Relaxed point defects in BiOS (Cmce)

Each is one defect in a periodic cell, named by the atoms that it adds and removes. Nearby atoms may have rearranged, and its site needn't be the most stable one. Unless it was free, the lattice is the bulk crystal's, which may come from another functional.

One Bi vacancy (Bi23O24S24, charge -1), loosely relaxed in r2SCAN:
71
Lattice="0 0 11.6001 -6.5088 -8.7416 5.8 6.5088 -8.7416 5.8" pbc="T T T"
S -0.12 -2.269 2.16
S 0.046 -3.698 3.624
O -3.209 -4.374 4.368
O 3.238 -4.419 4.353
S 0.026 -6.655 5.046
S 0.002 -0.714 5.059
Bi 2.091 -8.744 5.803
Bi -2.046 -2.935 5.791
Bi 2.092 -2.876 5.807
S 0.037 -5.217 6.489
O 3.267 -7.217 7.231
O 3.294 -10.145 7.255
O -3.393 -10.297 7.367
O -3.487 -7.052 7.438
S 0.008 -8.014 7.95
S 0 -2.253 7.973
Bi -2.134 -11.582 8.639
Bi -4.427 -8.716 8.586
Bi 2.116 -11.651 8.686
Bi 4.471 -8.747 8.711
Bi -2.137 -5.85 8.66
Bi 2.102 -5.842 8.697
S 0.062 -9.454 9.375
S 0.016 -3.7 9.428
O 3.299 -10.228 10.137
O -3.27 -4.471 10.142
O -3.224 -10.245 10.2
O -3.27 -7.375 10.158
O 3.303 -7.338 10.159
O 3.307 -4.458 10.153
S 0.034 -12.294 10.883
S 0.066 -6.641 10.863
S -0.004 -0.721 10.878
Bi 2.102 -14.622 11.58
Bi -2.084 -14.529 11.577
Bi -2.13 -8.741 11.599
Bi 2.157 -8.743 11.601
Bi -2.075 -2.955 11.605
Bi 2.098 -2.853 11.621
S -0.009 -16.737 12.318
S 0.047 -10.854 12.322
S 0.02 -5.207 12.31
O 3.315 -13.026 13.03
O -3.269 -10.115 13.017
O 3.293 -7.253 13.039
O -3.21 -7.238 13.008
O -3.275 -13.008 13.079
O 3.302 -10.144 13.053
S 0.004 -13.771 13.772
S 0.052 -8.052 13.821
Bi -2.148 -11.631 14.547
Bi 2.113 -11.639 14.491
Bi 4.467 -8.729 14.496
Bi 2.099 -5.831 14.506
Bi -4.423 -8.778 14.606
Bi -2.136 -5.897 14.561
S 0.005 -15.21 15.232
S 0.028 -9.496 15.244
O -3.482 -10.413 15.78
O -3.415 -7.174 15.813
O 3.275 -10.272 15.945
O 3.285 -7.343 15.962
S 0.046 -12.274 16.712
Bi 2.101 -14.616 17.397
Bi -2.055 -14.545 17.402
S -0.009 -16.76 18.13
S 0.012 -10.837 18.152
O 3.253 -13.069 18.832
O -3.218 -13.099 18.85
S 0.033 -13.779 19.558
S -0.128 -15.204 21.024

One Bi vacancy (Bi23O24S24, charge -3), loosely relaxed in r2SCAN:
71
Lattice="0 0 11.6001 -6.5088 -8.7416 5.8 6.5088 -8.7416 5.8" pbc="T T T"
S -0.128 -2.163 2.156
S 0.04 -3.616 3.596
O -3.168 -4.395 4.406
O 3.217 -4.414 4.359
S 0.074 -6.514 4.988
S 0.001 -0.712 5.047
Bi 1.977 -8.743 5.807
Bi -2.056 -2.928 5.783
Bi 2.112 -2.878 5.796
S 0.066 -5.127 6.508
O 3.24 -7.2 7.225
O 3.233 -10.131 7.262
O -3.363 -10.302 7.364
O -3.476 -7.049 7.446
S 0.097 -7.946 7.99
S -0.004 -2.159 7.98
Bi -2.088 -11.585 8.624
Bi -4.406 -8.714 8.594
Bi 2.047 -11.645 8.656
Bi 4.431 -8.747 8.708
Bi 2.04 -5.872 8.716
Bi -2.107 -5.832 8.668
S 0.088 -9.476 9.364
S -0.017 -3.634 9.41
O -3.172 -10.25 10.213
O 3.273 -10.22 10.156
O -3.232 -7.398 10.162
O 3.241 -7.335 10.155
O -3.225 -4.511 10.174
O 3.306 -4.445 10.167
S 0.024 -12.359 10.838
S 0.064 -6.517 10.836
S -0.02 -0.723 10.87
Bi 2.109 -14.614 11.59
Bi -2.093 -14.536 11.593
Bi -2.075 -8.74 11.598
Bi 2.08 -8.744 11.6
Bi -2.093 -2.944 11.592
Bi 2.114 -2.866 11.619
S -0.015 -16.757 12.325
S 0.058 -10.964 12.345
S 0.026 -5.136 12.358
O 3.308 -13.033 13.016
O -3.229 -10.091 13.019
O 3.276 -7.262 13.022
O -3.168 -7.236 12.996
O -3.231 -12.974 13.051
O 3.234 -10.141 13.06
S -0.03 -13.848 13.783
S 0.079 -8.011 13.831
Bi -2.101 -11.652 14.546
Bi 2.035 -11.608 14.466
Bi 4.426 -8.723 14.506
Bi 2.04 -5.832 14.526
Bi -4.412 -8.781 14.59
Bi -2.09 -5.885 14.578
S -0.001 -15.315 15.22
S 0.109 -9.541 15.206
O -3.466 -10.418 15.769
O -3.392 -7.166 15.808
O 3.237 -10.293 15.953
O 3.225 -7.355 15.957
S 0.062 -12.354 16.689
Bi 2.111 -14.62 17.405
Bi -2.055 -14.547 17.411
S -0.004 -16.779 18.136
S 0.079 -10.972 18.214
O -3.179 -13.089 18.818
O 3.224 -13.07 18.824
S 0.031 -13.875 19.586
S -0.144 -15.32 21.034

One Bi vacancy (Bi23O24S24, charge -2, atomic moments summing to 0.7 μB), loosely relaxed in r2SCAN:
71
Lattice="0 0 11.6001 -6.5088 -8.7416 5.8 6.5088 -8.7416 5.8" pbc="T T T"
S -0.122 -2.216 2.151
S 0.044 -3.648 3.613
O -3.188 -4.384 4.384
O 3.229 -4.42 4.356
S 0.052 -6.584 5.023
S 0.001 -0.709 5.054
Bi 2.029 -8.742 5.806
Bi -2.051 -2.93 5.787
Bi 2.101 -2.874 5.802
S 0.045 -5.16 6.495
O 3.248 -7.21 7.231
O 3.26 -10.139 7.261
O -3.377 -10.295 7.366
O -3.477 -7.051 7.441
S 0.048 -7.987 7.968
S -0.002 -2.205 7.974
Bi -2.116 -11.582 8.633
Bi -4.411 -8.711 8.595
Bi 2.086 -11.652 8.672
Bi 4.445 -8.748 8.711
Bi -2.118 -5.839 8.661
Bi 2.072 -5.85 8.7
S 0.071 -9.462 9.381
S 0.003 -3.659 9.424
O 3.284 -10.228 10.142
O -3.195 -10.25 10.207
O -3.246 -7.386 10.16
O 3.27 -7.337 10.155
O -3.249 -4.487 10.156
O 3.307 -4.454 10.155
S 0.026 -12.343 10.867
S 0.065 -6.58 10.86
S -0.006 -0.72 10.876
Bi 2.108 -14.619 11.581
Bi -2.093 -14.54 11.582
Bi -2.094 -8.74 11.599
Bi 2.111 -8.742 11.601
Bi -2.085 -2.944 11.602
Bi 2.108 -2.857 11.624
S -0.007 -16.743 12.322
S 0.047 -10.91 12.323
S 0.016 -5.156 12.328
O 3.315 -13.029 13.025
O -3.246 -10.103 13.018
O 3.281 -7.255 13.034
O -3.186 -7.236 13.005
O -3.256 -12.994 13.067
O 3.266 -10.142 13.058
S -0.009 -13.813 13.773
S 0.062 -8.043 13.816
Bi -2.123 -11.644 14.547
Bi 2.079 -11.631 14.485
Bi 4.442 -8.729 14.5
Bi 2.07 -5.827 14.515
Bi -4.413 -8.782 14.595
Bi -2.112 -5.893 14.565
S 0.003 -15.26 15.228
S 0.064 -9.518 15.228
O -3.47 -10.415 15.775
O -3.4 -7.173 15.811
O 3.256 -10.281 15.943
O 3.253 -7.348 15.957
S 0.053 -12.33 16.705
Bi 2.107 -14.621 17.399
Bi -2.06 -14.547 17.405
S -0.008 -16.765 18.134
S 0.043 -10.909 18.175
O -3.2 -13.094 18.836
O 3.242 -13.069 18.829
S 0.032 -13.832 19.572
S -0.132 -15.259 21.035

One O vacancy (Bi24O23S24, charge +2), loosely relaxed in r2SCAN:
71
Lattice="0 0 11.6001 -6.5088 -8.7416 5.8 6.5088 -8.7416 5.8" pbc="T T T"
S 0.072 -2.148 2.213
S 0.037 -3.638 3.628
O 3.264 -4.451 4.364
S 0.042 -6.559 5.041
S 0.041 -0.699 5.091
Bi 2.08 -8.718 5.803
Bi 2.067 -2.99 5.83
Bi -2.077 -2.932 5.806
S -0.002 -5.132 6.513
O 3.256 -7.246 7.239
O -3.245 -10.178 7.262
O 3.255 -10.118 7.259
S -0.085 -2.215 7.94
S -0.065 -8.042 7.999
Bi -2.093 -11.634 8.67
Bi 2.082 -11.617 8.669
Bi 4.43 -8.716 8.711
Bi 2.065 -5.857 8.691
Bi -1.948 -5.684 8.846
Bi -4.561 -8.901 8.879
S -0.098 -3.688 9.362
S -0.032 -9.473 9.479
O 3.195 -13.135 10.121
O 3.244 -10.234 10.144
O 3.236 -7.347 10.143
O 3.227 -4.453 10.125
O -3.323 -10.302 10.152
O -3.312 -7.377 10.171
O -3.191 -4.399 10.195
S -0.127 -6.477 10.841
S 0.046 -0.74 10.813
S 0.098 -12.421 10.928
Bi 1.955 -14.454 11.453
Bi -2.072 -14.585 11.603
Bi 2.089 -8.773 11.596
Bi -2.101 -8.735 11.594
Bi -2.082 -2.873 11.623
Bi 2.111 -2.898 11.651
S 0.112 -16.788 12.287
S 0.072 -10.955 12.362
S -0.055 -5.085 12.352
O -3.251 -10.186 13.046
O 3.245 -7.243 13.034
O -3.247 -13.12 13.054
O 3.273 -12.988 13.057
O 3.265 -10.128 13.056
O -3.253 -7.208 13.057
S 0.002 -13.875 13.776
S -0.067 -7.997 13.751
Bi -2.055 -11.726 14.482
Bi 2.083 -11.676 14.473
Bi 4.42 -8.768 14.513
Bi -4.413 -8.741 14.485
Bi -2.069 -5.82 14.482
Bi 2.087 -5.843 14.514
S -0.065 -9.439 15.212
S -0.037 -15.297 15.254
O 3.259 -10.232 15.925
O -3.224 -7.374 15.912
O -3.175 -10.31 15.982
O 3.276 -7.338 15.967
S -0.033 -12.387 16.672
Bi -1.96 -8.881 17.222
Bi -2.092 -14.576 17.381
Bi 2.07 -14.584 17.408
S 0.06 -16.736 18.148
S -0.076 -10.887 18.076
O 3.252 -13.014 18.84
O -3.241 -13.036 18.861
S 0.048 -13.835 19.55
S 0.146 -15.221 21.065

One O vacancy (Bi24O23S24, charge -2), loosely relaxed in r2SCAN:
71
Lattice="0 0 11.6001 -6.5088 -8.7416 5.8 6.5088 -8.7416 5.8" pbc="T T T"
S -0.004 -2.234 2.13
S 0.091 -3.618 3.645
O 3.277 -4.459 4.345
O -3.151 -4.43 4.38
S 0.015 -6.555 5.085
S 0.047 -0.765 5.101
Bi 2.104 -2.895 5.791
Bi -2.064 -2.841 5.778
Bi -4.168 -5.96 5.944
Bi -2.272 -8.604 5.979
S -0.013 -5.062 6.494
O -3.243 -10.391 7.302
O 3.205 -10.138 7.295
O 3.244 -7.231 7.281
S -0.162 -8.049 7.895
S 0.04 -2.187 7.975
Bi -2.01 -5.733 8.476
Bi -4.436 -8.828 8.642
Bi -2.033 -11.712 8.696
Bi 2.069 -11.71 8.727
Bi 4.398 -8.75 8.655
Bi 2.126 -5.827 8.717
S -0.054 -9.417 9.431
S -0.085 -3.627 9.426
O -3.237 -10.293 10.121
O -3.3 -7.369 10.088
O 3.235 -7.311 10.125
O 3.264 -4.44 10.132
O 3.199 -10.273 10.154
S 0.069 -12.428 10.926
S 0 -6.606 10.9
S -0.018 -0.764 10.911
Bi -2.074 -8.687 11.547
Bi -2.013 -14.565 11.594
Bi 2.053 -8.719 11.622
Bi -2.117 -2.953 11.566
Bi 2.062 -2.963 11.631
S 0.009 -10.884 12.284
S -0.003 -5.08 12.277
S -0.115 -16.801 12.362
O -3.237 -10.111 13.041
O -3.209 -7.21 12.987
O -3.228 -13.051 13.101
O 3.332 -12.773 13.137
O 3.235 -10.049 13.068
O 3.283 -7.227 13.081
O 3.272 -4.395 13.058
S 0.153 -13.905 13.724
S 0.034 -8.058 13.744
Bi -2.087 -11.605 14.535
Bi 2.045 -11.586 14.508
Bi -4.435 -8.771 14.499
Bi 4.441 -8.692 14.501
Bi -2.068 -5.828 14.482
Bi 2.07 -5.838 14.522
S 0 -15.299 15.234
S -0.023 -9.422 15.284
O -3.225 -7.314 15.797
O -3.353 -10.296 15.891
O 3.214 -13.124 15.962
O 3.226 -10.237 15.97
O 3.25 -7.35 15.97
S -0.073 -12.415 16.716
Bi 2.095 -14.613 17.303
Bi -2.036 -14.564 17.418
Bi 2.028 -8.763 17.392
S 0.009 -16.762 18.114
S 0.035 -10.945 18.148
O 3.238 -13.073 18.87
S -0.005 -13.911 19.556
S -0.083 -15.308 21.06

One O vacancy (Bi24O23S24, charge -4), loosely relaxed in r2SCAN:
71
Lattice="0 0 11.6001 -6.5088 -8.7416 5.8 6.5088 -8.7416 5.8" pbc="T T T"
S -0.142 -2.275 2.155
S 0.118 -3.613 3.682
O -3.074 -4.338 4.192
O 3.263 -4.466 4.343
S 0.004 -6.576 5.07
S -0.046 -0.725 5.118
Bi -2.025 -2.932 5.715
Bi 2.046 -8.761 5.814
Bi 2.12 -2.871 5.818
Bi -3.996 -6.532 6.433
S -0.021 -5.087 6.484
O -3.262 -10.231 7.311
O 3.217 -10.168 7.258
O 3.183 -7.22 7.294
O -2.852 -3.863 7.547
S -0.021 -7.99 7.929
S 0.064 -2.188 7.924
Bi -4.594 -8.544 8.559
Bi -2.071 -5.706 8.594
Bi -2.05 -11.6 8.712
Bi 4.344 -8.779 8.679
Bi 2.052 -5.812 8.736
Bi 2.071 -11.792 8.784
S -0.065 -9.432 9.389
S 0.045 -3.547 9.458
O -3.327 -7.419 10.121
O 3.268 -4.398 10.148
O 3.135 -10.262 10.195
O 3.208 -7.261 10.181
O -3.297 -4.469 10.187
O -3.079 -10.367 10.296
S -0.009 -12.399 10.841
S 0.055 -6.569 10.888
S -0.094 -0.798 10.918
Bi -2.097 -8.716 11.513
Bi -2.012 -14.566 11.568
Bi 2.021 -8.728 11.628
Bi -2.13 -2.965 11.586
Bi 2.056 -2.854 11.667
S -0.019 -10.959 12.307
S 0.012 -5.04 12.254
S -0.389 -16.886 12.376
O -3.247 -7.122 12.902
O -3.288 -10.032 13.023
O 3.241 -4.36 13.045
O -3.263 -12.983 13.097
O 3.155 -9.993 13.097
O 3.289 -7.194 13.071
S 0.099 -8 13.706
S -0.156 -13.796 13.828
Bi -2.02 -5.848 14.429
Bi 2.115 -11.563 14.463
Bi -4.361 -8.758 14.467
Bi 4.456 -8.701 14.482
Bi 2.094 -5.808 14.512
Bi -2.06 -11.703 14.562
S -0.116 -15.352 15.16
S 0.108 -9.431 15.168
O -2.726 -7.694 15.396
O -3.37 -10.269 15.954
O 3.223 -10.293 15.968
O 3.234 -7.363 15.952
S -0.055 -12.341 16.654
Bi -2.074 -8.702 17.314
Bi -2.085 -14.554 17.422
Bi 2.061 -14.577 17.351
S -0.1 -16.74 18.149
S 0.057 -10.978 18.185
O 3.146 -13.082 18.77
S -0.036 -13.894 19.617
S -0.112 -15.333 21.085

One O vacancy (Bi24O23S24, charge +1, atomic moments summing to 0.6 μB), loosely relaxed in r2SCAN:
71
Lattice="0 0 11.6001 -6.5088 -8.7416 5.8 6.5088 -8.7416 5.8" pbc="T T T"
S 0.069 -2.16 2.204
S 0.038 -3.643 3.628
O -3.27 -4.429 4.36
O 3.26 -4.445 4.362
S 0.014 -6.56 5.048
S 0.047 -0.704 5.061
Bi 2.078 -8.731 5.809
Bi 2.083 -2.965 5.815
Bi -2.07 -2.908 5.802
S -0.013 -5.137 6.528
O 3.255 -7.243 7.237
O -3.237 -10.203 7.263
O 3.251 -10.131 7.261
S -0.07 -2.191 7.944
S -0.026 -8.032 7.996
Bi 2.071 -11.653 8.689
Bi -2.062 -11.644 8.686
Bi 4.424 -8.727 8.701
Bi 2.068 -5.843 8.687
Bi -4.502 -8.84 8.808
Bi -2.028 -5.74 8.76
S -0.122 -3.688 9.341
S -0.027 -9.479 9.461
O -3.297 -10.281 10.147
O 3.24 -10.239 10.144
O 3.24 -7.344 10.142
O 3.232 -4.439 10.133
O -3.301 -7.369 10.18
O -3.215 -4.422 10.184
S -0.104 -6.482 10.821
S 0.023 -0.752 10.831
S 0.093 -12.425 10.923
Bi -2.063 -14.58 11.602
Bi 2.066 -14.535 11.566
Bi 2.079 -8.757 11.595
Bi -2.089 -8.733 11.596
Bi -2.083 -2.902 11.608
Bi 2.106 -2.914 11.646
S 0.048 -16.784 12.292
S 0.063 -10.946 12.35
S -0.049 -5.088 12.332
O -3.244 -10.172 13.045
O -3.255 -7.222 13.046
O 3.248 -7.233 13.032
O -3.24 -13.094 13.059
O 3.269 -12.956 13.061
O 3.259 -10.108 13.054
S 0.025 -13.878 13.761
S -0.04 -8.001 13.751
Bi -2.064 -11.682 14.502
Bi 2.065 -11.643 14.476
Bi 4.43 -8.751 14.515
Bi -4.432 -8.746 14.484
Bi -2.07 -5.836 14.491
Bi 2.087 -5.838 14.509
S -0.019 -15.297 15.245
S -0.053 -9.441 15.217
O 3.261 -10.234 15.926
O -3.23 -7.379 15.874
O -3.201 -10.283 15.991
O 3.266 -7.335 15.962
S -0.029 -12.379 16.683
Bi -2.032 -8.804 17.314
Bi -2.081 -14.577 17.383
Bi 2.069 -14.582 17.408
S 0.032 -16.748 18.126
S -0.047 -10.892 18.101
O 3.248 -13.035 18.849
O -3.243 -13.052 18.864
S 0.02 -13.86 19.555
S 0.109 -15.247 21.071

One O vacancy (Bi24O23S24, charge -3, atomic moments summing to 0.7 μB), loosely relaxed in r2SCAN:
71
Lattice="0 0 11.6001 -6.5088 -8.7416 5.8 6.5088 -8.7416 5.8" pbc="T T T"
S -0.07 -2.229 2.158
S 0.145 -3.616 3.651
O -3.071 -4.328 4.202
O 3.253 -4.456 4.36
S -0.041 -6.567 5.057
S -0.026 -0.718 5.076
Bi -2.026 -2.953 5.721
Bi 2.103 -2.887 5.812
Bi -4.15 -6.504 6.476
S -0.011 -5.084 6.479
O 3.242 -10.149 7.246
O -3.279 -10.23 7.327
O 3.214 -7.226 7.269
O -2.939 -3.967 7.46
S 0.021 -2.189 7.937
S -0.021 -7.987 7.952
Bi -2.038 -11.601 8.713
Bi 4.358 -8.753 8.71
Bi -4.509 -8.64 8.666
Bi 2.056 -5.828 8.705
Bi -2.1 -5.726 8.692
Bi 2.084 -11.769 8.774
S -0.062 -9.44 9.405
S -0.007 -3.598 9.424
O -3.277 -7.398 10.142
O 3.25 -4.414 10.144
O 3.176 -10.227 10.163
O 3.211 -7.293 10.154
O -3.25 -4.48 10.197
O -3.129 -10.314 10.261
S -0.007 -12.421 10.848
S 0.034 -6.534 10.853
S -0.106 -0.756 10.905
Bi -2.07 -8.721 11.542
Bi -2.031 -14.543 11.583
Bi 2.033 -8.73 11.613
Bi -2.124 -2.916 11.607
Bi 2.05 -2.884 11.682
S -0.015 -10.982 12.315
S 0.013 -5.058 12.277
S -0.2 -16.817 12.363
O -3.265 -7.133 12.917
O -3.278 -10.04 13.025
O 3.279 -7.203 13.045
O -3.255 -13.001 13.075
O 3.157 -10.027 13.078
S 0.095 -7.997 13.714
S -0.176 -13.792 13.857
Bi 2.098 -11.559 14.429
Bi -4.38 -8.757 14.438
Bi 4.45 -8.694 14.483
Bi -2.002 -5.851 14.451
Bi 2.089 -5.815 14.508
Bi -2.06 -11.713 14.568
S -0.115 -15.336 15.202
S 0.095 -9.449 15.156
O -2.75 -7.693 15.396
O 3.231 -7.36 15.949
O -3.366 -10.263 15.985
O 3.217 -10.298 15.966
S -0.063 -12.324 16.665
Bi -2.114 -8.731 17.3
Bi 2.047 -14.555 17.388
Bi -2.075 -14.55 17.412
Bi 2.05 -8.761 17.41
S -0.077 -16.765 18.136
S 0.042 -10.953 18.187
O 3.141 -13.059 18.768
O -3.256 -13.089 18.853
S -0.025 -13.874 19.587
S -0.107 -15.335 21.032

One interstitial Bi atom (Bi25O24S24, charge +1), loosely relaxed in r2SCAN:
73
Lattice="0 0 11.6001 -6.5088 -8.7416 5.8 6.5088 -8.7416 5.8" pbc="T T T"
S -0.077 -2.132 2.2
S -0.044 -3.657 3.576
O 3.239 -4.426 4.304
S 0.084 -6.562 4.991
S -0.004 -0.69 5.029
Bi -2.044 -2.915 5.734
Bi 2.064 -2.904 5.779
S -0.002 -5.243 6.564
O -3.489 -10.322 7.242
O 3.324 -10.115 7.201
Bi -1.863 -8.822 7.206
O 3.312 -7.15 7.195
O -3.129 -4.318 7.227
O -3.391 -7.116 7.354
S -0.023 -2.143 7.933
S 0.629 -8.063 8.221
Bi 2.052 -11.589 8.736
Bi 4.425 -8.699 8.662
Bi 2.12 -5.778 8.738
Bi -2.06 -5.693 8.713
Bi -2.141 -11.783 8.769
Bi -4.684 -8.699 8.811
S -0.047 -3.657 9.31
S 0.189 -9.535 9.563
O 3.327 -10.217 10.095
O 3.234 -13.075 10.176
O -3.265 -10.282 10.17
O -3.401 -7.385 10.233
O 3.302 -7.258 10.174
O -3.221 -4.474 10.168
S -0.018 -12.358 10.784
S 0.06 -6.439 10.802
S -0.032 -0.694 10.849
Bi -2.05 -14.588 11.549
Bi 2.068 -14.56 11.604
Bi -2.191 -8.718 11.573
Bi 2.149 -8.718 11.578
Bi 2.063 -2.88 11.555
Bi -2.037 -2.844 11.596
S -0.011 -16.737 12.313
S 0.043 -11.024 12.348
S -0.013 -5.098 12.359
O -3.426 -10.047 12.886
O -3.207 -12.962 12.986
O 3.299 -10.166 12.985
O -3.268 -7.176 12.999
O 3.319 -7.208 13.027
S 0.192 -7.937 13.607
S -0.052 -13.775 13.853
Bi -4.692 -8.749 14.308
Bi -2.054 -11.748 14.444
Bi 2.136 -11.655 14.406
Bi 2.038 -5.851 14.403
Bi -2.152 -5.652 14.393
Bi 4.429 -8.724 14.498
S 0.574 -9.429 14.946
S -0.001 -15.295 15.225
O -3.408 -10.326 15.807
O -3.13 -13.123 15.914
O 3.321 -10.289 15.93
Bi -1.894 -8.623 15.938
O -3.495 -7.091 15.889
O 3.311 -7.326 15.953
S 0.008 -12.19 16.595
Bi -2.047 -14.512 17.411
Bi 2.066 -14.542 17.371
Bi 2.144 -8.725 17.373
S 0.001 -16.761 18.107
S 0.101 -10.88 18.172
O -3.266 -13.092 18.793
O 3.243 -13.021 18.828
S -0.043 -13.786 19.567
S -0.077 -15.312 20.94

One interstitial Bi atom (Bi25O24S24, charge +3), loosely relaxed in r2SCAN:
73
Lattice="0 0 11.6001 -6.5088 -8.7416 5.8 6.5088 -8.7416 5.8" pbc="T T T"
S 0.039 -2.172 2.125
S 0.018 -3.521 3.676
O -3.235 -4.349 4.338
S 0.116 -6.512 5.125
S 0.011 -0.809 5.141
Bi -4.338 -5.839 5.727
Bi -2.109 -2.884 5.767
Bi 2.045 -8.666 5.88
Bi -2.012 -8.707 6.088
S 0.015 -5.041 6.556
O -3.259 -10.105 7.299
O 3.26 -10.094 7.321
O -3.241 -7.224 7.321
O 3.273 -7.189 7.302
S -0.055 -2.272 7.932
S 0.043 -7.995 8.005
Bi -2.033 -11.713 8.737
Bi 2.062 -11.577 8.681
Bi -4.532 -8.728 8.666
Bi 4.417 -8.715 8.727
Bi 2.059 -5.85 8.725
Bi -2.056 -5.75 8.684
S 0.027 -9.459 9.441
S 0.018 -3.546 9.528
O -3.202 -13.14 10.145
O -3.248 -10.255 10.074
O 3.254 -10.23 10.128
O -3.28 -7.342 10.091
O 3.323 -4.516 10.144
O 3.235 -7.347 10.155
O -3.193 -4.421 10.192
S 0.03 -12.41 10.939
S 0.019 -6.543 10.899
S 0.007 -0.757 10.993
Bi -2.079 -8.742 11.281
Bi 2.021 -8.738 11.572
Bi -4.315 -5.814 11.625
Bi -2.058 -2.837 11.566
Bi -2.074 -14.519 11.653
Bi -4.378 -11.594 11.655
S 0.029 -16.656 12.289
S 0.027 -5.039 12.296
S -0.009 -10.925 12.365
O -3.48 -9.882 12.831
O 3.262 -13.076 13.041
O -2.975 -7.052 13.029
O -3.196 -13.048 13.096
O 3.185 -10.137 13.088
O 3.218 -7.223 13.071
S -0.028 -13.927 13.796
S 0.293 -7.99 13.804
Bi -5.305 -8.768 14.448
Bi -1.935 -5.48 14.406
Bi 2.069 -11.666 14.471
Bi -2.33 -8.772 14.468
Bi 4.208 -8.719 14.529
Bi 2.054 -5.763 14.575
Bi -1.881 -12.013 14.675
S 0.051 -15.295 15.322
S 0.333 -9.415 15.294
O 3.245 -10.241 15.929
O -3.105 -7.358 16.02
O 3.198 -7.31 15.953
O -2.977 -10.365 16.102
S 0.069 -12.414 16.734
Bi -4.326 -11.595 17.439
Bi -2.092 -14.607 17.478
S 0.005 -16.701 18.022
S 0.03 -10.909 18.125
O -3.187 -13.014 18.851
O 3.304 -12.943 18.877
S 0.032 -13.9 19.515
S 0.007 -15.208 21.09

One interstitial Bi atom (Bi25O24S24, charge -1), loosely relaxed in r2SCAN:
73
Lattice="0 0 11.6001 -6.5088 -8.7416 5.8 6.5088 -8.7416 5.8" pbc="T T T"
S 0.003 -2.205 2.197
S 0.018 -3.678 3.637
S -0.022 -0.751 5.071
Bi -2.141 -2.907 5.795
Bi 2.11 -2.933 5.764
Bi -2.264 -8.711 5.859
Bi 2.27 -8.728 5.874
S 0.968 -5.476 6.204
S -1.069 -5.425 6.235
O -3.374 -10.156 7.256
O 3.4 -10.201 7.289
O -3.407 -7.237 7.322
O 3.405 -7.224 7.324
S -0.048 -2.322 7.933
S -0.037 -7.981 8.014
Bi -2.043 -11.564 8.679
Bi 2.038 -11.581 8.669
Bi -4.54 -8.752 8.729
Bi -2.141 -5.877 8.749
Bi 2.115 -5.885 8.745
Bi 4.514 -8.754 8.754
S -0.017 -3.838 9.32
S -0.033 -9.422 9.49
O 3.126 -13.067 10.127
O -3.288 -10.236 10.067
O 3.245 -10.213 10.072
O -3.145 -13.06 10.168
O -3.375 -7.37 10.193
O 3.33 -7.37 10.201
O 3.233 -4.459 10.163
O -3.293 -4.431 10.161
S 0.011 -12.496 10.644
S -0.023 -0.717 10.779
S -0.013 -6.551 10.991
Bi -1.997 -14.551 11.622
Bi 1.973 -14.543 11.601
Bi -2.159 -8.745 11.554
Bi 2.106 -8.735 11.569
Bi -2.115 -2.93 11.578
Bi 2.091 -2.916 11.583
S -0.023 -11.201 12.219
S -0.001 -16.781 12.268
S 0.007 -5.174 12.518
O -3.229 -13.101 13.039
O 3.146 -13.075 13.005
O -3.236 -10.168 13.038
O 3.234 -7.243 13.036
O 3.208 -10.156 13.061
O -3.289 -7.242 13.059
S -0.052 -8.371 13.413
S -0.016 -13.785 13.834
Bi -2.11 -11.692 14.457
Bi 2.049 -11.686 14.461
Bi -4.48 -8.733 14.458
Bi 4.451 -8.736 14.487
Bi -2.224 -5.766 14.509
Bi 2.216 -5.73 14.463
S -0.062 -9.847 14.868
S -0.012 -15.288 15.242
Bi 0.06 -7.225 15.864
O -3.246 -10.252 15.994
O 3.203 -10.236 15.98
O -3.406 -7.304 15.974
O 3.419 -7.301 16.039
S -0.034 -12.279 16.706
Bi -2.037 -14.522 17.381
Bi 2.004 -14.533 17.387
S -0.011 -10.751 18.082
S -0.015 -16.84 18.171
O -3.1 -12.899 18.687
O 3.101 -12.939 18.685
S -0.004 -13.858 19.482
S 0.004 -15.361 20.883

One interstitial Bi atom (Bi25O24S24, charge -3), loosely relaxed in r2SCAN:
73
Lattice="0 0 11.6001 -6.5088 -8.7416 5.8 6.5088 -8.7416 5.8" pbc="T T T"
S -0.104 -2.251 2.213
S -0.309 -3.684 3.658
O 2.802 -4.03 3.778
O -3.206 -4.615 4.457
S -0.124 -0.761 5.123
S -0.137 -6.554 5.198
Bi 4.505 -6.799 5.62
Bi -2.139 -8.755 5.814
Bi -2.163 -2.95 5.782
S -0.084 -5.052 6.589
O -3.417 -10.212 7.154
O 3.246 -10.037 7.211
O 3.091 -7.16 7.316
O -3.141 -7.263 7.381
O -3.124 -4.398 7.482
O 2.614 -3.971 7.791
S 0.006 -8.167 7.863
S -0.191 -2.191 8.069
Bi -2.238 -11.577 8.464
Bi 2.097 -11.519 8.618
Bi 4.492 -8.704 8.717
Bi 1.984 -5.806 8.727
Bi -1.985 -5.806 8.753
Bi -4.437 -8.624 8.875
S 0.133 -9.475 9.447
S -0.131 -3.627 9.529
O 3.434 -10.164 9.966
O 3.416 -7.323 10.145
O -3.172 -10.104 10.194
O 3.308 -4.536 10.172
O -3.246 -4.427 10.241
O -3.158 -7.296 10.276
S 0.128 -0.793 10.938
S 0.046 -6.686 10.971
Bi -1.546 -12.69 11.251
S 1.431 -11.9 11.334
Bi 2.039 -2.937 11.548
Bi -4.327 -11.641 11.614
Bi 2.153 -8.653 11.592
Bi 2.092 -14.658 11.697
Bi -2.07 -8.727 11.667
Bi -2.063 -2.892 11.66
S -0.126 -5.112 12.274
S 0.401 -16.9 12.41
S 0.275 -10.62 12.429
O 3.261 -7.127 12.946
O -3.264 -10.084 13.054
O 3.257 -10.038 13.098
O -3.282 -7.324 13.115
O -3.108 -4.201 13.201
S -0.535 -13.758 13.327
S -0.011 -7.983 13.859
Bi 1.963 -5.802 14.339
Bi -2.199 -11.762 14.533
Bi 4.399 -8.834 14.477
Bi -4.454 -8.744 14.461
Bi -2.076 -5.779 14.522
Bi 2.112 -11.749 14.561
S 0.487 -15.283 15.362
S -0.063 -9.371 15.362
O 2.888 -7.325 15.676
O 3.213 -10.326 15.897
O -3.287 -10.367 15.973
O -3.345 -7.462 16.062
S 0.108 -12.495 16.601
Bi -1.974 -14.586 17.35
Bi 2.05 -14.602 17.353
Bi 1.86 -8.807 17.386
S 0.087 -10.978 17.998
S -0.086 -16.874 18.248
O -3.12 -13.086 18.639
S 0.054 -13.724 19.688
S 0.239 -15.24 21.048
